Relaxed surfaces of TaNbN2 (P-6m2)

Miller indices refer to the conventional cell with roughly a = 2.9 Å, c = 5.8 Å. A slab's termination, or an adsorbate's site, needn't be the most stable one. Unless it was free, the lattice is the bulk crystal's, which may come from another functional.

A (10-10) slab (12 N, 6 Nb and 6 Ta atoms), relaxed in r2SCAN with the first 8 atoms held:
24
Lattice="2.9445 0 0 0 5.763 0 0 0 28.4999" pbc="T T F"
Ta 0 0 12.55
Nb 0 2.882 12.55
N 1.472 1.428 13.4
N 1.472 4.335 13.4
Ta 1.472 0 15.1
Nb 1.472 2.882 15.1
N 0 1.428 15.95
N 0 4.335 15.95
Nb 0 2.882 7.447
Ta 0 0 7.468
N 1.472 1.427 8.303
N 1.472 4.336 8.303
Ta 1.472 0 9.995
Nb 1.472 2.882 9.984
N 0 1.426 10.843
N 0 4.337 10.843
Ta 0 0 17.658
Nb 0 2.882 17.663
N 1.472 1.423 18.501
N 1.472 4.34 18.501
Ta 1.472 0 20.268
Nb 1.472 2.882 20.265
N 0 1.426 20.858
N 0 4.337 20.858

A (10-11) slab (14 N, 7 Nb and 7 Ta atoms), relaxed in r2SCAN with the first 12 atoms held:
28
Lattice="2.9445 0 0 1.4722 6.302 0 0 0 30.2467" pbc="T T F"
Ta 1.472 4.238 12.114
N 2.944 2.588 12.313
Nb 2.944 0.571 13.28
N 2.944 5.201 13.469
Ta 2.944 3.207 14.446
N 1.472 1.556 14.645
Nb 2.944 5.842 15.612
N 1.472 4.169 15.801
Ta 1.472 2.175 16.778
N 2.944 0.525 16.977
Nb 1.472 4.81 17.944
N 2.944 3.137 18.133
Ta 1.472 6.158 7.562
N 2.944 4.728 7.734
Nb 2.944 2.671 8.553
N 1.472 0.992 8.768
Ta 2.944 5.287 9.815
N 1.472 3.613 9.972
Nb 1.472 1.621 10.926
N 1.472 6.252 11.145
Ta 2.944 1.136 19.122
N 2.944 5.8 19.336
Nb 2.944 3.782 20.253
N 1.472 2.094 20.453
Ta 1.472 0.079 21.513
N 1.472 4.703 21.616
Nb 1.472 2.732 22.517
N 2.944 1.179 22.578

A (20-21) slab (18 N, 9 Nb and 9 Ta atoms), relaxed in r2SCAN with the first 14 atoms held:
36
Lattice="2.9445 0 0 1.4722 11.8048 0 0 0 25.9976" pbc="T T F"
N 2.944 0.66 11.078
Ta 1.472 5.076 11.185
N 2.944 3.498 11.706
Nb 1.472 7.89 11.807
N 2.944 6.287 12.323
Ta 1.472 10.703 12.43
N 2.944 9.125 12.951
Nb 2.944 1.712 13.052
N 1.472 0.109 13.568
Ta 2.944 4.525 13.674
N 1.472 2.947 14.196
Nb 2.944 7.339 14.297
N 1.472 5.736 14.813
Ta 2.944 10.152 14.919
Ta 1.472 11.659 7.608
N 2.944 10.313 8.035
Nb 2.944 2.783 8.085
N 1.472 1.188 8.581
Ta 2.944 5.619 8.715
N 1.472 4.034 9.223
Nb 2.944 8.461 9.253
N 1.472 6.864 9.814
Ta 2.944 11.263 9.984
N 1.472 9.66 10.462
Nb 1.472 2.268 10.555
N 1.472 8.579 15.44
Nb 1.472 1.172 15.513
N 1.472 11.367 16.031
Ta 1.472 3.981 16.227
N 2.944 2.333 16.671
Nb 1.472 6.778 16.832
N 2.944 5.204 17.107
Ta 1.472 9.576 17.441
N 2.944 8.07 17.737
Nb 2.944 0.575 17.924
N 2.944 10.909 18.299

A (10-12) slab (14 N, 7 Nb and 7 Ta atoms), relaxed in r2SCAN with the first 12 atoms held:
28
Lattice="2.9445 0 0 0 7.6956 0 0 0 26.6842" pbc="T T F"
N 0 0.993 11.286
N 1.472 4.822 11.269
Ta 1.472 2.626 11.596
Nb 0 6.474 11.596
N 0 3.132 13.179
N 1.472 6.999 13.195
Ta 0 0.936 13.505
Nb 1.472 4.784 13.505
N 1.472 1.442 15.088
N 0 5.309 15.105
Nb 0 3.094 15.415
Ta 1.472 6.942 15.415
N 0 4.602 7.514
N 1.472 0.575 7.564
Nb 0 2.061 7.787
Ta 1.472 5.971 7.813
N 1.472 2.683 9.355
N 0 6.518 9.38
Nb 1.472 0.48 9.686
Ta 0 4.32 9.669
N 1.472 3.605 17.038
N 0 7.424 17.023
Nb 1.472 1.398 17.33
Ta 0 5.246 17.333
N 0 1.885 18.87
N 1.472 5.692 18.861
Ta 1.472 3.565 19.195
Nb 0 7.414 19.2
